Relaxed structures: amorphous Si54Mg46 oxide

A learned potential made each cell by melting and quenching, and set its density. DFT then relaxed only the atoms.

A cell of the glass (Mg14O48Si17), relaxed in r2SCAN:
79
Lattice="10.0776 0 0 0 10.0776 0 0 0 10.0776" pbc="T T T"
O 3.946 3.959 0.22
O 0.569 0.108 0.618
O 2.824 1.601 0.603
O 1.358 3.69 0.627
Si 0.312 8.572 0.584
O 3.894 8.857 0.57
Mg 0.879 5.536 0.717
O 6.741 9.823 0.847
Si 2.784 3.134 1.047
O 1.351 7.409 0.995
O 7.999 3.953 1.353
Mg 5.891 3.746 1.472
Mg 7.389 8.097 1.497
O 5.408 1.88 1.735
O 9.204 8.558 1.704
Mg 3.617 0.312 1.803
Mg 3.019 7.56 1.907
Si 6.311 0.637 2.122
Mg 9.361 0.409 2.153
O 3.11 3.299 2.651
Si 8.796 3.922 2.743
O 9.746 5.343 2.689
O 2.838 5.903 2.84
O 7.628 0.965 2.997
O 5.244 9.767 3.044
O 9.767 2.598 3.079
O 2.617 9.144 3.06
O 5.232 4.761 3.187
Si 3.631 4.659 3.404
O 6.769 7.759 3.358
O 0.511 0.332 3.858
O 7.74 3.971 3.949
O 0.586 7.683 3.899
Mg 6.625 5.855 4.038
Si 0.027 6.206 4.071
Si 1.459 9.04 4.145
Si 5.752 8.713 4.263
Si 0.148 1.821 4.487
Mg 7.322 2.095 4.629
O 8.682 6.286 4.881
O 0.95 5.257 4.965
O 1.408 2.613 5.102
O 3.352 4.36 5.111
O 4.895 7.617 5.065
O 6.187 9.841 5.423
O 9.045 1.619 5.555
O 5.599 2.279 5.57
Si 1.79 4.09 5.664
O 1.799 9.02 5.712
O 6.561 5.505 6.047
Mg 5.107 4.023 6.237
Si 8.155 5.749 6.34
Si 5.337 0.865 6.38
O 3.751 0.448 6.457
O 8.89 4.426 6.885
Mg 5.245 6.932 6.855
Si 2.447 9.726 7.038
O 1.437 4.155 7.251
O 8.321 6.989 7.337
Mg 9.378 0.863 7.422
O 1.32 0.576 7.705
O 5.899 1.081 7.839
O 4.561 5.117 7.757
Si 10.029 4.027 8.04
O 2.86 8.548 8.106
O 8.178 9.479 8.192
O 5.348 8.134 8.435
O 9.794 2.504 8.492
Si 8.567 7.968 8.619
Mg 6.404 9.776 8.992
O 0.013 8.086 9.118
O 9.773 5.119 9.207
Si 3.938 8.082 9.243
Si 4.577 5.16 9.374
Mg 1.212 1.517 9.509
O 3.712 6.51 9.757
O 7.739 7.259 9.835
Mg 7.946 5.28 9.915
O 6.061 5.061 9.987

A cell of the glass (Mg15O49Si17), relaxed in r2SCAN:
81
Lattice="10.1471 0 0 0 10.1471 0 0 0 10.1471" pbc="T T T"
O 6.499 8.592 0.1
O 9.985 7.279 0.211
O 3.05 6.045 0.3
Mg 2.32 1.527 0.461
Si 9.628 5.796 0.841
Mg 8.296 9.101 0.797
O 5.015 1.419 0.976
O 8.027 5.657 1.148
Si 8.127 2.322 1.157
O 2.703 3.553 1.186
Mg 4.856 9.6 1.303
O 8.138 0.731 1.511
O 6.734 3.172 1.589
O 2.764 10.141 1.584
O 5.657 6.705 1.741
Mg 2.117 6.626 2.045
O 9.249 2.844 2.201
O 0.363 5.649 2.205
Si 7.208 6.615 2.211
Si 5.584 2.254 2.253
O 8.19 7.874 2.38
Si 3.14 3.942 2.764
O 0.396 9.602 2.866
Si 2.013 9.657 2.922
O 4.464 3.102 3.053
O 3.316 5.487 3.078
Mg 9.213 0.974 3.207
O 5.497 9.092 3.245
O 2.7 8.191 3.287
O 6.308 1.429 3.405
Mg 10.004 4.059 3.466
Mg 4.737 7.123 3.54
O 1.882 3.273 3.591
O 6.93 6.003 3.724
Mg 9.314 8.408 4.007
Si 6.421 10.118 4.11
O 2.365 0.598 4.159
O 8.01 9.862 4.284
O 0.101 1.98 4.733
Si 1.721 2.01 4.694
O 8.529 4.237 4.929
Si 7.7 5.603 5.105
O 8.823 6.796 5.342
O 0.82 8.071 5.375
Mg 2.799 8.324 5.428
O 4.531 7.239 5.543
O 5.786 0.34 5.591
O 2.498 2.495 6.015
Mg 9.039 2.751 6.122
O 0.937 5.462 6.056
Si 0.152 6.838 6.172
O 6.569 5.631 6.261
Si 5.095 6.242 6.705
Mg 2.324 4.362 6.799
O 3.199 9.496 6.935
Si 6.527 0.72 6.999
Mg 3.695 1.345 7.034
O 8.015 1.313 6.964
O 4.033 5.141 7.071
O 10.056 3.035 7.719
O 9.937 7.262 7.713
O 6.547 9.412 7.747
O 5.485 1.688 7.791
O 5.504 7.013 8.23
Si 2.915 9.513 8.52
Mg 9.169 1.256 8.687
O 2.824 0.939 8.836
Si 5.776 8.546 8.825
O 2.113 3.966 8.852
Si 0.116 8.182 8.998
O 1.692 8.573 8.99
Si 0.52 3.43 9.135
O 9.344 9.478 9.225
O 4.259 8.985 9.351
Mg 5.875 2.579 9.549
O 7.905 2.411 9.694
O 4.716 4.209 9.741
O 9.993 4.705 9.866
O 0.543 2.078 9.995
Si 3.154 4.494 10.023
Mg 5.109 6.14 10.116

A cell of the glass (Mg14O48Si17), relaxed in r2SCAN:
79
Lattice="10.0776 0 0 0 10.0776 0 0 0 10.0776" pbc="T T T"
O 0.131 4.183 0.245
Si 6.28 4.27 0.219
O 7.709 5.122 0.196
O 3.486 8.91 0.234
O 3.231 5.637 0.574
Mg 1.555 9.145 0.639
O 5.705 7.468 0.906
O 9.974 0.34 1.093
Mg 5.198 1.741 1.083
Si 4.705 8.634 1.254
O 5.575 9.997 1.459
O 5.7 4.472 1.688
Mg 3.69 4.012 1.758
Si 0.24 4.2 1.863
Mg 6.812 6.245 1.947
O 0.958 7.594 1.876
O 8.258 7.765 2.04
O 9.745 2.769 2.35
Mg 2.633 6.508 2.342
Mg 7.201 9.377 2.335
O 9.422 5.474 2.389
Si 9.656 1.144 2.467
O 1.718 4.447 2.465
Si 9.632 7.111 2.527
O 3.923 2.136 2.619
O 3.915 8.183 2.694
O 8.193 0.804 3.083
O 0.696 0.653 3.58
O 3.866 5.239 3.581
O 6.462 6.208 3.948
O 6.18 8.936 3.96
Si 3.722 1.635 4.113
Si 4.611 8.72 4.106
O 9.544 7.336 4.195
O 3.771 0.02 4.406
Mg 2.071 4.496 4.423
Si 5.016 5.858 4.54
O 2.293 2.318 4.745
O 1.979 6.616 4.72
Mg 7.94 1.205 5.043
Si 0.896 1.399 5.022
O 4.902 2.266 5.011
Mg 7.494 7.706 5.007
O 4.451 7.391 5.135
Si 0.453 6.533 5.246
O 0.262 4.931 5.348
O 9.648 2.229 5.359
O 5.121 4.809 5.814
O 7.825 9.541 5.947
O 7.125 2.922 6.072
Si 5.534 3.262 6.09
O 1.155 0.362 6.219
Mg 8.93 3.907 6.194
O 8.222 6.58 6.509
Mg 2.797 7.399 6.48
O 0.577 7.328 6.703
O 3.173 9.171 7.2
Si 7.525 9.518 7.538
Si 2.085 0.198 7.559
O 5.09 2.765 7.596
Si 9.241 7.164 7.589
O 2.732 1.673 7.801
O 6.095 9.06 7.972
O 3.625 6.745 8.149
O 8.019 0.847 8.206
Mg 7.156 2.523 8.205
O 8.666 3.832 8.154
O 8.754 8.577 8.249
O 3.001 4.266 8.28
Si 3.643 2.795 8.502
Mg 4.415 8.476 8.547
O 9.631 6.22 8.835
O 1.208 9.863 8.856
Si 3.759 5.487 9.131
O 5.343 4.978 9.171
Mg 9.48 0.22 9.272
Si 9.054 4.806 9.367
O 3.861 2.595 10.069
O 6.605 2.707 10.052

A cell of the glass (Mg15O49Si17), relaxed in r2SCAN:
81
Lattice="10.1471 0 0 0 10.1471 0 0 0 10.1471" pbc="T T T"
O 3.75 8.385 0.329
O 9.024 9.6 0.434
Si 1.212 3.665 0.702
O 0.076 4.814 0.703
Si 5.164 7.632 0.766
Mg 8.364 4.151 0.875
O 4.897 6.076 0.927
Mg 7.263 1.167 1.235
Mg 4.242 4.342 1.322
Mg 0.483 6.62 1.313
O 2.173 0.426 1.467
O 0.45 2.435 1.51
O 2.376 4.115 1.73
Si 9.007 9.227 2.004
O 5.24 8.557 2.125
Mg 3.235 9.189 2.198
Si 1.098 1.186 2.347
O 9.236 7.683 2.265
O 6.809 2.636 2.371
O 7.808 5.032 2.615
O 7.487 9.707 2.574
O 10.005 0.136 2.804
Si 6.796 3.957 3.25
O 5.185 4.461 3.193
O 0.966 6.265 3.238
O 3.496 6.563 3.439
Si 6.27 8.858 3.37
Mg 1.261 4.249 3.45
O 2.051 8.714 3.742
O 1.583 1.703 3.816
Mg 9.002 6.295 3.779
Si 2.057 7.128 4.119
O 6.721 7.565 4.119
Si 4.083 5.235 4.158
O 5.301 9.903 4.18
O 2.891 4.2 4.508
O 9.757 4.341 4.47
Mg 1.007 10.094 4.819
O 7.176 3.799 4.891
Mg 2.759 2.412 5.339
O 9.13 2.038 5.539
O 4.705 2.055 5.456
Si 8.766 3.635 5.467
Si 5.333 0.582 5.594
O 4.782 5.603 5.552
O 8.811 6.878 5.648
O 2.005 6.855 5.675
O 9.282 9.579 5.789
O 6.902 0.737 5.916
Mg 6.501 6.772 5.914
O 2.071 0.761 6.326
Si 8.453 0.772 6.271
Mg 5.343 3.72 6.387
Si 8.726 8.127 6.624
O 4.488 9.909 6.738
Mg 3.078 5.757 6.795
O 8.775 4.22 6.999
O 7.148 8.326 6.995
O 3.362 3.784 7.216
O 6.333 5.273 7.341
Si 3.106 0.274 7.465
O 8.598 0.898 7.889
O 6.809 2.853 7.929
Si 7.515 4.39 8.016
O 9.399 8.26 8.075
O 2.392 9.208 8.355
O 3.475 1.488 8.479
O 3.538 6.683 8.467
Si 3.304 3.103 8.705
Si 7.524 1.691 8.881
Mg 7.475 8.921 8.93
Mg 5.539 5.726 9.195
Si 2.782 7.848 9.262
Mg 0.351 9.15 9.319
O 1.816 3.297 9.393
O 6.612 0.543 9.537
O 7.54 4.978 9.485
O 4.45 3.791 9.611
O 6.284 7.707 9.802
O 1.378 7.601 10.034
O 8.253 2.396 10.116

A cell of the glass (Mg14O48Si17), relaxed in r2SCAN:
79
Lattice="10.0776 0 0 0 10.0776 0 0 0 10.0776" pbc="T T T"
O 0.838 9.632 0.137
O 9.164 4.977 0.593
Si 3.299 3.01 0.654
Mg 0.788 4.026 0.712
O 6.681 8.61 0.686
Si 8.245 2.324 0.808
O 7.604 0.859 0.97
O 4.792 3.44 1.128
O 4.836 6.811 1.076
Si 6.489 7.066 1.068
O 9.758 2.408 1.272
Mg 1.004 1.016 1.541
O 3.641 9.227 1.504
O 2.172 2.928 1.824
O 7.314 3.268 1.799
O 2.351 6.888 1.964
Si 3.751 7.705 2.04
Si 5.752 3.143 2.39
O 7.316 6.698 2.414
Mg 8.633 5.112 2.478
O 0.572 5.074 2.759
O 5.223 1.906 3.245
Mg 4.603 9.975 3.235
O 5.74 4.486 3.321
Si 1.454 6.38 3.277
O 0.833 0.575 3.448
O 4.394 7.823 3.509
Mg 1.98 3.88 3.599
O 6.437 9.656 3.707
O 0.536 7.501 3.89
Mg 6.952 7.822 4.081
O 2.571 5.652 4.253
O 8.154 1.654 4.397
O 2.703 2.343 4.502
O 8.043 4.32 4.586
Si 1.373 1.489 4.658
Mg 0.091 9.136 4.672
Si 6.41 4.817 4.751
Si 7.265 0.318 4.874
O 0.309 2.816 4.881
O 3.874 0.063 5.129
Si 8.776 2.915 5.15
O 6.143 6.337 5.134
Mg 3.958 6.77 5.14
Mg 4.569 1.964 5.199
O 8.313 9.187 5.215
O 5.655 3.813 5.784
O 1.39 0.338 5.866
O 6.349 0.987 6.035
O 2.725 8.051 6.319
Si 2.891 9.722 6.31
O 8.58 2.867 6.791
O 3.597 2.945 7.05
Si 4.909 3.912 7.289
O 1.593 5.888 7.398
Mg 7.075 1.65 7.725
O 4.474 5.391 7.673
Si 1.936 7.389 7.695
O 3.267 0.062 7.796
O 0.664 8.451 7.845
Mg 2.166 4.128 7.859
O 8.621 5.133 8.147
Si 9.103 3.578 8.225
O 5.773 3.002 8.266
Mg 4.433 1.473 8.441
O 0.54 3.386 8.607
O 6.082 0.4 8.916
O 2.874 7.605 9.01
O 8.525 9.623 8.978
Si 9.931 8.807 9.225
O 8.181 2.66 9.255
Mg 3.9 5.989 9.458
Si 8.574 5.957 9.558
O 9.396 7.337 9.709
Mg 2.839 9.535 9.716
O 2.794 4.304 9.83
O 6.987 6.192 9.877
Si 7.17 9.871 9.898
O 3.264 1.578 10.007

A cell of the glass (Mg15O49Si17), relaxed in r2SCAN:
81
Lattice="10.1471 0 0 0 10.1471 0 0 0 10.1471" pbc="T T T"
O 0.008 6.603 0.065
Si 9.489 5.156 0.31
O 7.804 5.406 0.294
Mg 9.529 1.01 0.558
O 5.661 1.432 0.631
O 3.916 3.636 0.721
Si 3.825 5.235 0.657
O 1.062 2.337 0.845
O 4.45 8.593 0.823
O 7.018 8.337 0.943
O 9.438 9.211 1.125
Mg 4.059 0.38 1.168
O 5.15 5.933 1.28
O 2.693 6.002 1.61
O 9.908 4.53 1.869
Si 8.27 8.548 2.018
Si 0.32 2.933 2.104
Mg 5.133 2.974 2.181
Mg 6.731 6.066 2.341
Mg 4.235 7.404 2.378
O 9.282 1.936 2.48
O 8.458 7.051 2.657
O 3.662 1.414 2.759
O 6.479 4.3 3.173
O 7.768 9.61 3.158
O 1.296 2.81 3.488
O 3.704 3.839 3.542
Mg 2.623 5.449 3.572
Mg 9.351 5.55 3.631
Si 2.939 2.458 3.748
O 5.788 7.547 3.681
O 6.792 1.894 3.894
O 3.109 7.372 3.912
Si 7.424 0.463 4.376
Si 7.074 3.455 4.408
O 0.926 5.666 4.457
O 8.641 3.864 4.597
Mg 9.776 2.181 4.664
Si 5.866 8.243 5.108
O 6.166 9.88 5.206
O 2.988 1.921 5.309
O 8.637 0.718 5.389
Si 3.227 7.306 5.511
O 9.36 6.913 5.8
O 6.286 3.516 5.871
Si 0.753 6.361 5.909
O 3.607 5.828 5.965
O 4.415 8.4 5.973
O 6.906 7.57 6.128
O 1.751 7.652 6.134
O 0.601 2.138 6.461
Si 2.181 1.917 6.725
Si 8.303 7.428 6.928
Mg 4.757 0.026 7.059
O 0.951 5.29 7.09
O 2.618 0.393 7.335
O 8.274 2.746 7.404
Si 6.733 3.134 7.392
Mg 9.009 0.753 7.506
Mg 2.906 4.961 7.527
Mg 9.935 3.772 7.555
O 2.672 2.999 7.829
O 8.784 8.714 7.752
O 8.136 6.141 7.933
O 5.882 1.758 7.958
O 6.311 4.354 8.43
Si 1.914 10.08 8.843
O 0.381 0.473 8.88
Si 7.007 5.709 9.019
O 5.753 9.604 8.96
O 5.984 6.985 9.136
O 1.757 8.513 9.135
O 3.269 5.649 9.322
O 7.969 0.926 9.425
Si 6.385 0.985 9.42
O 9.889 4.043 9.428
Mg 9.84 8.479 9.445
O 2.909 0.717 9.829
Mg 2.569 2.662 9.83
Mg 1.921 6.864 10.094
Si 5.77 8.315 10.062
